Relaxed point defects in Sr3Si2As4 (C2/c)

Each is one defect in a periodic cell, named by the atoms that it adds and removes. Nearby atoms may have rearranged, and its site needn't be the most stable one. Unless it was free, the lattice is the bulk crystal's, which may come from another functional.

One interstitial Si atom (As24Si13Sr18, charge -1, atomic moments summing to 0.4 μB), relaxed in r2SCAN:
55
Lattice="0.6418 -8.4494 6.2528 0.6418 8.4494 6.2528 -13.218 0 6.2625" pbc="T T T"
Sr -0.903 1.055 1.601
As -0.528 5.143 4.524
Sr -7.59 -1.208 4.588
As -5.275 1.1 4.657
As -0.578 1.181 4.728
Sr -2.973 3.162 4.695
Sr -2.892 -0.913 4.757
As -0.779 -3.311 4.936
Si -1.936 -5.397 5.281
As -7.643 2.764 7.232
Si -1.378 -3.015 7.262
As -2.507 -5.107 7.619
Sr -4.982 -3.129 7.794
As -7.379 -1.172 7.807
Sr -9.751 0.88 7.847
Sr -5.108 1.089 7.82
As -11.94 -1.213 7.876
As -2.604 -1.122 7.866
Sr -0.354 1.077 7.868
Sr -0.335 5.246 7.862
As -2.437 7.453 7.909
As -7.447 -5.121 8.027
As -2.85 3.414 7.991
Si -8.576 -3.06 8.43
Si 0.665 -3.034 8.437
Si -3.768 5.645 8.405
Si -6.634 4.263 8.63
Si -8.007 -5.483 10.331
Si -3.329 3.088 10.332
Si -12.578 3.072 10.418
As -9.082 -3.364 10.781
As -4.346 5.216 10.773
As -9.247 -7.384 10.893
Sr -6.975 -0.985 10.894
As -4.528 1.172 10.912
Sr -11.544 -5.306 10.987
Sr -11.585 -1.11 11.011
Sr -2.329 -1.077 11.012
As -9.365 1.13 10.979
As -0.06 1.158 10.991
As -4.823 -3.356 11.184
Sr -6.975 3.074 11.25
As -9.412 5.135 11.254
Si -5.948 -5.5 11.424
Si -10.544 3.045 11.59
Si -5.115 -2.664 13.445
Si -10.005 5.39 13.562
As -6.567 -0.883 13.94
As -11.112 3.278 13.932
Sr -8.863 -3.168 14.114
As -11.31 -1.156 14.138
Sr -8.983 0.96 14.082
Sr -4.243 1.105 14.064
As -11.364 -5.09 14.339
Sr -10.936 -1.001 17.247

One interstitial Si atom (As24Si13Sr18, charge -3, atomic moments summing to 0.3 μB), relaxed in r2SCAN:
55
Lattice="0.6418 -8.4494 6.2528 0.6418 8.4494 6.2528 -13.218 0 6.2625" pbc="T T T"
Sr -0.996 1.02 1.618
As -0.543 5.137 4.524
Sr -7.542 -1.122 4.637
As -5.331 1.083 4.674
As -0.618 1.17 4.725
Sr -2.934 -0.951 4.758
As -0.822 -3.353 4.923
Sr -3.068 3.231 5.046
Si -2.003 -5.454 5.271
Si -1.414 -3.071 7.255
As -7.719 3.232 7.406
As -2.522 -5.158 7.657
Sr -4.974 -3.193 7.818
As -7.365 -1.15 7.773
As -11.81 -1.141 7.81
Sr -9.644 1.01 7.764
Sr -4.972 1.003 7.817
Si -4.98 3.943 7.816
Sr -0.211 5.336 7.847
As -2.58 -1.151 7.865
Sr -0.304 1.01 7.874
As -2.589 7.364 7.863
As -7.423 -5.159 7.983
As -2.234 3.229 8.234
Si -8.531 -3.072 8.383
Si 0.628 -3.043 8.421
Si -3.445 5.385 8.684
Si -3.433 3.004 10.338
Si -7.936 -5.453 10.372
Si -12.62 3.056 10.393
Sr -6.879 3.234 10.589
As -9.122 -3.354 10.716
As -9.232 -7.354 10.87
As -4.93 -3.244 10.923
Sr -7.013 -0.95 10.88
As -9.327 1.171 10.913
Sr -11.581 -5.317 10.951
Sr -11.581 -1.078 10.951
Sr -2.403 -1.122 11
As -4.614 1.086 10.962
As -0.069 1.094 11.022
As -4.372 5.2 10.963
As -9.402 5.136 11.116
Si -10.543 3.055 11.508
Si -5.862 -5.443 11.562
Si -5.867 -3.061 13.198
Si -9.932 5.404 13.472
As -11.076 3.321 13.859
Sr -9.096 -3.106 14.045
As -6.716 -1.082 14.027
Sr -8.95 1.021 14.021
As -11.358 -1.138 14.091
Sr -4.332 1.107 14.072
As -11.448 -5.126 14.294
Sr -10.938 -0.972 17.202

One interstitial As atom (As25Si12Sr18, charge +3), relaxed in r2SCAN:
55
Lattice="0.6418 -8.4494 6.2528 0.6418 8.4494 6.2528 -13.218 0 6.2625" pbc="T T T"
Sr -0.945 0.983 1.632
As -1.112 -3.382 4.697
Sr -7.714 -0.945 4.728
As -0.638 1.256 4.726
Sr -3.013 3.254 4.691
As -5.371 1.214 4.781
Sr -2.981 -0.66 4.913
Si -2.012 -5.572 5.376
Si -1.522 -3.032 7.199
Sr -0.173 5.165 7.322
As -7.214 3.309 7.627
As -2.56 -5.142 7.664
As -11.906 -1.169 7.737
As -7.368 -1.119 7.808
Sr -9.677 1.081 7.767
Sr -5.026 -3.116 7.944
As -2.646 -1.133 7.896
Sr -5.058 1.004 7.891
Sr -0.281 1.028 7.876
As -7.46 -5.103 8.012
As -2.613 7.079 8.05
Si 0.632 -3.029 8.213
As -2.641 3.182 8.181
Si -8.595 -3.011 8.394
As -5.001 6.454 8.789
Si -2.498 5.139 9.438
Si -8.051 -5.376 10.338
Si -12.626 3.109 10.303
Si -3.384 2.764 10.439
As 0.049 -3.244 10.526
As -9.2 -3.301 10.717
As -9.296 -7.253 10.877
Sr -11.651 -5.264 10.886
Sr -11.618 -1.01 10.868
Sr -7.125 -0.962 10.88
As -9.366 1.199 10.889
As -4.34 4.99 10.946
Sr -2.373 -1.095 11.004
As -4.704 1.01 11.024
Sr -7.009 3.177 10.98
As -0.088 1.062 11.063
As -9.417 5.173 11.111
As -4.869 -3.28 11.18
Si -6.018 -5.387 11.532
Si -10.575 3.09 11.47
Si -5.629 -3.068 13.361
Si -9.962 5.425 13.447
As -11.061 3.311 13.826
As -11.324 -1.165 13.973
As -6.738 -1.092 13.982
Sr -9.024 1.022 14.011
Sr -9.042 -3.191 14.063
As -11.466 -5.134 14.205
Sr -4.422 1.218 14.162
Sr -10.922 -0.953 17.108

One interstitial As atom (As25Si12Sr18, charge -1), relaxed in r2SCAN:
55
Lattice="0.6418 -8.4494 6.2528 0.6418 8.4494 6.2528 -13.218 0 6.2625" pbc="T T T"
Sr -0.913 1.028 1.612
As -0.506 5.134 4.522
Sr -7.548 -1.159 4.617
As -5.231 1.105 4.643
As -0.56 1.166 4.729
Sr -2.943 3.163 4.719
Sr -2.879 -0.923 4.762
As -0.765 -3.323 4.937
Si -1.921 -5.408 5.291
As -7.83 2.758 7.019
Si -1.357 -3.019 7.268
Si -5.79 5.706 7.286
As -2.484 -5.111 7.632
Sr -4.963 -3.123 7.809
As -7.363 -1.172 7.814
Sr -5.206 1.197 7.811
As -11.941 -1.237 7.865
As -2.588 -1.131 7.869
Sr -9.769 0.842 7.875
Sr -0.332 1.059 7.87
Sr -0.329 5.235 7.863
As -2.477 7.421 7.899
As -7.45 -5.119 7.989
As -2.802 3.387 8.013
Si -8.569 -3.057 8.416
Si 0.691 -3.052 8.433
Si -3.763 5.591 8.443
As -6.576 3.983 8.589
Si -7.999 -5.477 10.279
Si -3.314 3.069 10.346
Si -12.562 3.059 10.416
As -9.057 -3.365 10.759
As -4.338 5.198 10.804
As -9.224 -7.39 10.877
Sr -6.946 -0.996 10.898
As -4.511 1.149 10.91
Sr -11.517 -5.307 11.007
Sr -11.574 -1.134 11.015
Sr -2.302 -1.074 11.001
As -9.348 1.11 10.982
As -0.034 1.152 10.999
As -4.814 -3.366 11.242
As -9.392 5.119 11.241
Si -5.936 -5.503 11.346
Sr -6.966 3.059 11.261
Si -10.529 3.03 11.588
Si -9.991 5.377 13.547
As -11.094 3.269 13.928
As -6.524 -0.911 13.953
As -11.274 -1.183 14.134
Sr -8.973 0.933 14.079
Sr -4.225 1.135 14.053
Sr -8.781 -3.198 14.152
As -11.342 -5.108 14.343
Sr -10.915 -1.014 17.237

One interstitial As atom (As25Si12Sr18, charge -3), relaxed in r2SCAN:
55
Lattice="0.6418 -8.4494 6.2528 0.6418 8.4494 6.2528 -13.218 0 6.2625" pbc="T T T"
Sr -0.879 1.055 1.629
As -0.537 5.115 4.531
Sr -7.504 -1.214 4.598
As -5.262 1.076 4.632
Sr -2.969 -0.998 4.706
As -0.584 1.133 4.755
Sr -2.961 3.158 4.76
As -0.801 -3.341 4.913
Si -1.968 -5.425 5.301
As -7.794 2.758 7.033
Si -1.331 -3.004 7.261
Si -5.709 5.733 7.27
As -2.433 -5.097 7.677
As -7.36 -1.162 7.813
As -2.556 -1.11 7.848
Sr -5.152 1.221 7.809
Sr -0.34 5.265 7.834
As -2.421 7.508 7.817
Sr -4.941 -3.116 7.857
As -11.916 -1.23 7.867
Sr -9.759 0.852 7.865
Sr -0.353 1.108 7.879
As -7.451 -5.13 7.984
As -2.761 3.418 8.013
Si -8.545 -3.057 8.422
Si 0.725 -3.026 8.428
Si -3.677 5.649 8.418
As -6.53 4.011 8.571
Si -8.045 -5.501 10.274
Si -12.605 3.038 10.414
Si -3.397 3.069 10.387
As -9.089 -3.369 10.768
As -9.249 -7.42 10.905
Sr -6.95 -0.995 10.898
As -4.544 1.081 10.909
Sr -11.544 -5.321 11.015
Sr -11.594 -1.147 11.023
Sr -2.313 -1.108 11.013
As -9.36 1.111 10.979
As -0.052 1.147 10.995
As -4.433 5.109 11.008
As -4.844 -3.393 11.206
As -9.411 5.113 11.23
Si -5.957 -5.51 11.311
Sr -6.934 3.075 11.251
Si -10.555 3.026 11.579
Si -9.97 5.378 13.548
As -11.087 3.277 13.932
As -6.507 -0.918 13.954
Sr -4.217 1.191 14.022
Sr -8.758 -3.194 14.122
As -11.247 -1.147 14.12
Sr -8.949 0.935 14.087
As -11.312 -5.082 14.321
Sr -10.955 -1.023 17.231

One interstitial As atom (As25Si12Sr18, charge +2, atomic moments summing to 0.5 μB), relaxed in r2SCAN:
55
Lattice="0.6418 -8.4494 6.2528 0.6418 8.4494 6.2528 -13.218 0 6.2625" pbc="T T T"
Sr -1.051 0.965 1.625
As -0.443 5.147 4.531
Sr -2.985 -0.96 4.713
Sr -7.573 -0.906 4.739
As -5.317 1.218 4.656
Sr -2.948 3.214 4.734
As -0.612 1.155 4.761
As -0.84 -3.292 4.908
Si -1.962 -5.39 5.315
Si -1.311 -3.026 7.25
Si -5.945 5.273 7.271
As -7.018 3.188 7.637
As -2.46 -5.105 7.66
Sr -4.899 -3.145 7.823
As -7.252 -1.117 7.788
As -2.523 -1.141 7.831
Sr -4.86 0.949 7.803
As -11.874 -1.127 7.898
Sr -0.332 1.102 7.876
Sr -0.375 5.298 7.85
As -2.742 7.298 7.855
As -7.372 -5.112 7.986
Sr -9.572 0.98 7.954
As -2.785 3.316 8.076
Si -8.498 -3.003 8.213
Si 0.722 -3.169 8.461
Si -3.924 5.401 8.467
Si -7.961 -5.276 10.323
As -9.196 -3.183 10.445
Si -12.599 3.023 10.4
Si -3.367 3.043 10.407
As -4.499 5.147 10.782
Sr -11.665 -5.239 10.869
Sr -6.954 -0.946 10.896
As -4.597 1.127 10.932
Sr -6.913 3.155 10.891
Sr -2.323 -1.067 10.969
Sr -11.604 -1.044 10.998
As -0.09 1.161 11.001
As -9.204 -7.044 11.122
As -9.286 1.12 11.067
As -4.777 -3.261 11.193
As -9.344 5.09 11.272
Si -5.911 -5.363 11.514
Si -10.548 2.987 11.531
Sr -8.951 -3.805 13.257
Si -10.033 5.461 13.56
As -11.109 3.341 13.857
As -11.1 -1.357 14.132
As -6.7 -1.319 14.067
Sr -4.277 1.125 14.057
Sr -8.915 1.078 14.189
As -11.45 -5.259 14.306
As -8.839 -1.896 15.428
Sr -10.958 -0.832 17.348

Sr in place of one Si atom (As24Si11Sr19, charge +2), relaxed in r2SCAN:
54
Lattice="0.6418 -8.4494 6.2528 0.6418 8.4494 6.2528 -13.218 0 6.2625" pbc="T T T"
Sr -0.85 1.004 1.455
Sr -3.025 -0.582 4.513
As -0.688 1.257 4.519
As -0.554 5.216 4.58
As -0.944 -3.415 4.707
As -5.384 1.287 4.739
Sr -2.964 3.294 4.788
Sr -7.578 -1.003 4.889
Si -2.714 -3.145 6.241
As -2.562 -5.151 7.46
Si -5.955 5.443 7.523
As -2.649 -1.231 7.596
As -11.763 -1.104 7.586
Sr -0.245 1.242 7.612
Sr -0.321 5.319 7.674
Sr 0.063 -2.962 7.83
Sr -5.002 0.982 7.828
As -7.111 3.346 7.815
As -2.685 7.328 7.788
As -7.311 -1.095 8.028
Sr -9.583 1.092 8.018
As -2.796 3.306 8.032
As -7.339 -5.059 8.169
Sr -5.055 -3.111 8.346
Si -8.569 -2.997 8.473
Si -3.797 5.431 8.501
Si -3.322 2.888 10.322
Si -12.652 3.199 10.259
Si -7.971 -5.328 10.522
Sr -11.873 -1.217 10.618
As -9.194 -3.276 10.774
As 0.002 1.015 10.816
Sr -2.287 -1.097 10.909
As -4.625 1.08 10.927
As -4.171 5.095 11.002
Sr -11.541 -5.332 11.063
Sr -6.843 3.199 11.142
As -9.387 4.972 11.138
As -9.147 -7.249 11.161
Sr -7.038 -0.983 11.164
As -4.787 -3.223 11.448
Si -1.246 2.841 11.399
As -9.748 0.797 11.539
Si -5.946 -5.316 11.709
Si -10.745 3.015 11.678
As -10.912 -0.588 13.448
Si -9.915 5.401 13.46
Sr -8.94 -3.134 14.027
As -11.051 3.375 14.025
Sr -4.32 1.076 14.089
As -11.209 -5.271 14.276
As -6.552 -1.131 14.284
Sr -8.68 1.157 14.397
Sr -10.833 -1.048 17.059

Sr in place of one Si atom (As24Si11Sr19, charge +4), loosely relaxed in r2SCAN:
54
Lattice="0.6418 -8.4494 6.2528 0.6418 8.4494 6.2528 -13.218 0 6.2625" pbc="T T T"
Sr -0.862 0.948 1.419
Sr -3.02 -0.611 4.535
As -0.595 1.238 4.54
As -0.504 5.172 4.579
As -0.925 -3.456 4.705
As -5.355 1.283 4.744
Sr -2.98 3.282 4.807
Sr -7.522 -0.983 4.886
Si -2.692 -3.164 6.248
As -2.521 -5.169 7.473
As -11.753 -1.115 7.534
Si -5.94 5.425 7.545
As -2.617 -1.25 7.609
Sr -0.331 1.225 7.677
Sr -0.314 5.289 7.68
Sr 0.066 -2.963 7.799
Sr -4.996 0.97 7.834
As -7.102 3.334 7.811
As -2.655 7.316 7.814
As -7.297 -1.124 8.021
Sr -9.551 1.062 7.988
As -2.798 3.297 8.045
As -7.311 -5.079 8.149
Sr -5.026 -3.137 8.365
Si -8.538 -3.032 8.435
Si -3.779 5.423 8.532
Si -12.721 3.181 10.152
Si -3.305 2.867 10.339
Si -7.944 -5.354 10.501
Sr -11.834 -1.337 10.546
As -9.189 -3.307 10.725
As 0.018 0.978 10.815
Sr -2.309 -1.103 10.925
As -4.629 1.067 10.941
Sr -11.526 -5.385 11.034
As -4.148 5.087 11.026
As -9.122 -7.274 11.137
Sr -7.001 -1.011 11.149
Sr -6.793 3.223 11.12
As -9.461 4.886 11.088
Si -1.228 2.809 11.407
As -4.757 -3.228 11.47
As -9.774 0.743 11.507
Si -5.924 -5.319 11.71
Si -10.68 2.943 11.754
As -10.928 -0.53 13.342
Si -9.911 5.399 13.408
Sr -8.912 -3.157 13.968
As -10.999 3.347 14.037
Sr -4.304 1.062 14.097
As -11.182 -5.29 14.263
As -6.564 -1.164 14.294
Sr -8.641 1.132 14.379
Sr -10.806 -1.049 17.018

Sr in place of one Si atom (As24Si11Sr19, charge -2), loosely relaxed in r2SCAN:
54
Lattice="0.6418 -8.4494 6.2528 0.6418 8.4494 6.2528 -13.218 0 6.2625" pbc="T T T"
Sr -0.96 0.963 1.563
Sr -7.594 -1.07 4.688
Sr -3.007 -0.944 4.657
As -0.647 1.119 4.656
As -5.372 1.182 4.675
Sr -2.942 3.175 4.68
As -0.499 5.03 4.849
As -0.864 -3.302 4.995
Si -1.99 -5.408 5.299
Si -1.91 -2.992 7.233
Si -5.955 5.411 7.216
As -2.761 -5.244 7.566
As -7.159 3.369 7.584
As -2.941 -0.993 7.722
Sr -5.08 -3.158 7.793
As -11.816 -1.167 7.831
As -7.336 -1.173 7.834
Sr -9.513 0.984 7.836
Sr -5.08 1.064 7.8
Sr -0.285 1.076 7.779
As -2.707 7.29 7.789
Sr -0.303 5.235 7.918
As -7.416 -5.101 8.038
As -2.805 3.285 8.023
As -11.769 2.882 8.082
Sr 0.64 -3.124 8.194
Si -8.6 -3.036 8.403
Si -3.911 5.388 8.379
Si -3.374 3.021 10.35
Si -7.984 -5.379 10.373
Si -12.575 3.026 10.367
As -9.13 -3.296 10.75
As -4.499 5.138 10.709
Sr -2.249 -1.15 10.85
Sr -6.943 -0.969 10.95
As -4.607 1.128 10.907
As -0.102 1.17 10.948
Sr -6.935 3.196 10.942
As -9.17 -7.282 10.955
Sr -11.566 -5.303 11.018
Sr -11.516 -0.969 11.014
As -9.196 1.176 10.952
As -4.777 -3.295 11.126
As -9.417 5.123 11.158
Si -5.931 -5.372 11.505
Si -10.526 2.997 11.547
Si -9.999 5.384 13.49
As -11.039 3.282 13.913
Sr -4.346 1.022 14.038
Sr -8.968 -3.128 14.092
As -6.561 -1.176 14.06
As -11.049 -0.764 14.068
Sr -8.806 1.052 14.073
Sr -10.927 -0.97 17.19

Sr in place of one Si atom (As24Si11Sr19, charge +3, atomic moments summing to 0.4 μB), relaxed in r2SCAN:
54
Lattice="0.6418 -8.4494 6.2528 0.6418 8.4494 6.2528 -13.218 0 6.2625" pbc="T T T"
Sr -0.842 0.962 1.429
Sr -3.021 -0.607 4.519
As -0.633 1.235 4.53
As -0.52 5.182 4.58
As -0.923 -3.446 4.702
As -5.362 1.277 4.738
Sr -2.965 3.276 4.801
Sr -7.546 -0.998 4.879
Si -2.693 -3.163 6.241
As -2.532 -5.172 7.463
Si -5.943 5.425 7.53
As -2.624 -1.252 7.598
As -11.752 -1.122 7.554
Sr -0.283 1.215 7.651
Sr -0.31 5.296 7.671
Sr 0.071 -2.979 7.817
Sr -4.992 0.965 7.829
As -7.098 3.328 7.81
As -2.661 7.313 7.798
As -7.293 -1.122 8.016
Sr -9.559 1.058 7.994
As -2.789 3.293 8.038
As -7.316 -5.077 8.156
Sr -5.033 -3.137 8.351
Si -8.548 -3.024 8.448
Si -3.782 5.419 8.513
Si -12.67 3.178 10.21
Si -3.306 2.867 10.329
Si -7.95 -5.35 10.506
Sr -11.843 -1.287 10.568
As -9.186 -3.302 10.745
As 0.017 0.986 10.815
Sr -2.285 -1.111 10.914
As -4.617 1.061 10.931
Sr -11.524 -5.378 11.04
As -4.153 5.082 11.01
As -9.127 -7.271 11.143
Sr -6.806 3.2 11.127
As -9.415 4.917 11.111
Sr -7.015 -1.008 11.151
Si -1.229 2.815 11.399
As -4.763 -3.235 11.455
As -9.758 0.762 11.514
Si -5.929 -5.326 11.705
Si -10.717 2.972 11.705
As -10.909 -0.569 13.381
Si -9.907 5.385 13.433
Sr -8.914 -3.158 13.991
As -11.026 3.347 14.023
Sr -4.309 1.054 14.09
As -11.183 -5.297 14.27
As -6.553 -1.157 14.284
Sr -8.654 1.138 14.382
Sr -10.812 -1.059 17.04

Sr in place of one Si atom (As24Si11Sr19, charge -1, atomic moments summing to 0.4 μB), loosely relaxed in r2SCAN:
54
Lattice="0.6418 -8.4494 6.2528 0.6418 8.4494 6.2528 -13.218 0 6.2625" pbc="T T T"
Sr -0.862 0.942 1.556
Sr -2.996 -0.769 4.586
As -0.606 1.179 4.635
Sr -7.579 -1.07 4.734
As -5.345 1.195 4.722
Sr -2.928 3.202 4.781
As -0.536 5.08 4.79
As -0.849 -3.359 4.87
Si -1.931 -5.52 5.249
Si -2.552 -3.097 6.48
Si -5.962 5.413 7.301
As -2.551 -5.198 7.605
As -7.112 3.336 7.649
As -11.795 -1.167 7.824
As -2.563 -1.163 7.79
Sr -9.559 1.049 7.847
Sr -4.973 0.973 7.834
Sr -0.203 1.1 7.76
As -2.691 7.303 7.815
As -7.315 -1.147 7.885
Sr -0.297 5.266 7.85
As -7.418 -5.13 8.049
Sr -5.094 -3.169 8.042
As -11.859 3.064 8.017
Sr 0.086 -3.07 8.058
As -2.781 3.288 8.053
Si -8.569 -3.039 8.429
Si -3.891 5.399 8.417
Si -12.583 3.124 10.305
Si -7.967 -5.398 10.393
Si -3.355 2.988 10.353
As -9.109 -3.308 10.763
As -4.424 5.13 10.772
As -4.581 1.108 10.932
As -0.037 1.101 10.934
As -9.157 -7.303 10.958
Sr -11.517 -5.316 11.038
Sr -2.258 -1.135 10.952
Sr -11.486 -0.957 11.004
Sr -6.979 -0.954 11.014
As -9.223 1.207 10.951
Sr -6.917 3.184 10.974
As -4.767 -3.282 11.208
As -9.368 5.141 11.175
Si -10.54 3.046 11.521
Si -5.927 -5.366 11.568
Si -9.955 5.396 13.498
As -11.04 3.311 13.897
Sr -9.014 -3.139 14.117
As -6.558 -1.165 14.114
As -11.135 -0.926 14.055
Sr -8.893 1.011 14.081
Sr -4.334 1.053 14.071
Sr -10.922 -1.038 17.145

Sr in place of one As atom (As23Si12Sr19, charge +1), loosely relaxed in r2SCAN:
54
Lattice="0.6418 -8.4494 6.2528 0.6418 8.4494 6.2528 -13.218 0 6.2625" pbc="T T T"
Sr -1.156 0.626 1.828
As -0.442 5.065 4.439
Sr -7.663 -1.031 4.712
Sr -2.986 -1.02 4.8
As -0.646 1.111 4.826
As -5.38 1.162 4.767
Sr -2.954 3.152 4.767
As -0.734 -3.312 4.929
Si -1.943 -5.35 5.342
Si -6.045 5.386 7.312
Si -1.217 -2.911 7.375
As -2.254 -5.107 7.715
As -7.23 3.317 7.689
Sr -0.418 5.22 7.682
As -7.299 -1.266 7.822
Sr -4.906 -3.255 7.902
As -11.859 -1.251 7.891
As -2.665 -1.159 7.882
Sr -9.49 0.877 7.892
Sr -5.013 0.963 7.882
Sr -0.442 1.053 7.91
As -2.794 7.213 7.899
As -7.424 -5.163 8.136
As -2.86 3.286 8.098
Si -8.619 -3.094 8.409
Si -4.018 5.34 8.505
Sr -11.507 -5.082 9.926
Si -12.701 2.876 9.942
Si -3.36 3.035 10.441
Si -7.999 -5.339 10.477
As -9.158 -3.26 10.807
As -4.502 5.121 10.846
As -9.249 1.134 10.912
Sr -2.256 -1.092 10.986
Sr -6.934 -0.989 10.954
As -4.557 1.131 11.006
Sr -6.948 3.172 11
As -9.43 -7.078 11.084
Sr -11.585 -0.989 11.077
As 0.068 1.274 11.096
Si -10.626 3.012 11.141
As -9.405 5.158 11.08
As -4.79 -3.32 11.25
Si -5.95 -5.394 11.625
Sr -12.124 -5.231 13.033
As -11.24 3.242 13.399
Si -10.007 5.335 13.392
Sr -8.887 1.001 14.015
As -6.607 -1.136 14.085
Sr -4.326 1.037 14.131
Sr -9.014 -3.046 14.158
As -11.233 -0.815 14.209
Si -12.291 -2.819 14.739
Sr -10.934 -0.911 17.282

Sr in place of one As atom (As23Si12Sr19, charge +3), relaxed in r2SCAN:
54
Lattice="0.6418 -8.4494 6.2528 0.6418 8.4494 6.2528 -13.218 0 6.2625" pbc="T T T"
Sr -1.168 0.626 1.65
As -0.521 1.281 4.581
Sr -7.589 -1.035 4.716
Sr -3.007 -0.947 4.78
As -5.34 1.158 4.782
Sr -2.981 3.171 4.794
As -0.52 5.217 4.795
As -0.74 -3.273 5.006
Si -1.932 -5.381 5.296
Si -1.408 -3.057 7.338
Si -6.004 5.374 7.297
As -2.368 -5.218 7.664
As -7.147 3.278 7.701
As -7.295 -1.301 7.84
Sr -0.363 1.035 7.799
Sr -4.949 -3.275 7.911
As -11.86 -1.258 7.89
As -2.611 -1.178 7.893
Sr -9.427 0.848 7.855
Sr -4.999 0.95 7.897
Sr -0.43 5.231 7.927
As -2.781 7.221 7.915
As -7.472 -5.209 8.138
As -2.829 3.255 8.085
Si -8.61 -3.121 8.455
Si -3.985 5.326 8.495
Si 0.481 -2.879 8.804
Sr -11.398 -5.05 9.898
Si -12.684 3.277 10.047
Si -3.352 3.029 10.414
Si -7.966 -5.362 10.489
As -4.452 5.124 10.838
As -9.111 -3.271 10.877
As -9.286 1.188 10.896
Sr -11.536 -0.973 10.977
Sr -6.913 -0.978 10.958
Sr -2.3 -1.018 11.025
As -4.551 1.143 11.015
As 0.181 1.345 11.023
Sr -6.906 3.177 11.038
As -9.409 -7.101 11.062
As -9.332 5.206 11.133
As -4.784 -3.314 11.231
Si -10.561 3.118 11.154
Si -5.913 -5.403 11.625
Sr -12.064 -4.985 12.999
As -11.275 3.239 13.379
Si -9.996 5.332 13.427
Sr -8.926 0.908 14.013
As -11.315 -1.338 14.141
As -6.58 -1.152 14.088
Sr -4.345 1.036 14.149
Sr -8.8 -3.149 14.21
Sr -10.871 -0.907 17.291

Sr in place of one As atom (As23Si12Sr19, charge +5), loosely relaxed in r2SCAN:
54
Lattice="0.6418 -8.4494 6.2528 0.6418 8.4494 6.2528 -13.218 0 6.2625" pbc="T T T"
Sr -1.171 0.565 1.45
As -0.475 1.3 4.502
Sr -7.485 -1.086 4.621
As -0.656 5.313 4.673
Sr -2.975 -0.98 4.807
As -5.297 1.122 4.779
Sr -3.021 3.153 4.802
As -0.67 -3.394 4.996
Si -1.888 -5.494 5.257
Si -1.505 -3.211 7.151
Si -5.981 5.372 7.255
As -7.157 3.292 7.634
As -2.366 -5.31 7.66
Sr -9.365 0.851 7.685
Sr -0.34 1.129 7.735
As -7.251 -1.3 7.754
As -11.85 -1.183 7.777
Sr -4.959 -3.315 7.918
Sr -5.023 1.015 7.891
Sr -0.443 5.294 7.893
As -7.462 -5.203 8.004
As -2.792 7.257 8.026
As -2.395 -1.22 8.051
As -2.794 3.266 8.076
Si -8.578 -3.119 8.347
Si -3.976 5.32 8.508
Si -0.193 -2.089 8.72
Si -7.951 -5.42 10.357
Sr -11.534 -5.265 10.351
Si -3.315 2.993 10.409
As -9.116 -3.326 10.699
As -9.232 1.136 10.785
As -9.274 -7.26 10.874
Sr -11.494 -1.069 10.887
Sr -6.878 -1.018 10.875
As 0.037 1.136 10.922
As -4.385 5.098 10.861
As -4.565 1.135 10.983
Sr -6.843 3.184 10.953
As -9.275 5.241 11
Si -10.273 3.111 11.13
As -4.788 -3.355 11.183
Sr -2.462 -1.058 11.202
Si -12.596 3.256 11.264
Si -5.922 -5.444 11.561
Si -9.958 5.459 13.317
As -11.271 3.342 13.415
Sr -8.898 0.932 13.94
Sr -8.76 -3.097 13.955
As -6.555 -1.141 13.996
As -11.427 -1.364 14.075
Sr -4.381 1.066 14.143
Sr -12.262 -4.731 14.416
Sr -10.854 -0.93 17.175

Sr in place of one As atom (As23Si12Sr19, charge +2, atomic moments summing to 0.4 μB), relaxed in r2SCAN:
54
Lattice="0.6418 -8.4494 6.2528 0.6418 8.4494 6.2528 -13.218 0 6.2625" pbc="T T T"
Sr -1.15 0.649 1.753
As -0.469 5.114 4.616
Sr -7.63 -1.036 4.712
As -0.587 1.184 4.723
Sr -3 -0.977 4.787
As -5.367 1.159 4.77
Sr -2.969 3.156 4.779
As -0.746 -3.285 4.97
Si -1.943 -5.363 5.32
Si -6.031 5.38 7.3
Si -1.329 -2.979 7.35
As -2.32 -5.156 7.69
As -7.194 3.297 7.689
As -7.31 -1.284 7.828
Sr -0.43 5.222 7.8
Sr -4.943 -3.264 7.902
As -11.864 -1.262 7.888
As -2.659 -1.165 7.88
Sr -9.466 0.861 7.867
Sr -5.015 0.956 7.887
Sr -0.408 1.04 7.858
As -2.789 7.224 7.901
As -7.46 -5.192 8.131
As -2.852 3.273 8.089
Si -8.623 -3.111 8.429
Si -4.005 5.339 8.495
Si 0.674 -2.838 8.65
Sr -11.448 -5.047 9.894
Si -12.683 3.053 9.939
Si -3.36 3.033 10.424
Si -7.987 -5.354 10.477
As -9.133 -3.267 10.847
As -4.481 5.123 10.838
As -9.266 1.156 10.9
Sr -2.265 -1.059 10.998
Sr -11.561 -0.979 11.014
Sr -6.923 -0.983 10.953
As -4.549 1.132 11.006
Sr -6.926 3.169 11.017
As -9.43 -7.089 11.066
As 0.131 1.319 11.063
Si -10.604 3.054 11.136
As -9.375 5.173 11.105
As -4.787 -3.317 11.237
Si -5.935 -5.397 11.617
Sr -12.088 -5.094 12.984
As -11.273 3.229 13.378
Si -10.012 5.323 13.406
Sr -8.921 0.949 14.011
As -6.605 -1.147 14.086
Sr -4.343 1.034 14.135
Sr -8.907 -3.104 14.195
As -11.269 -1.068 14.163
Sr -10.903 -0.904 17.291
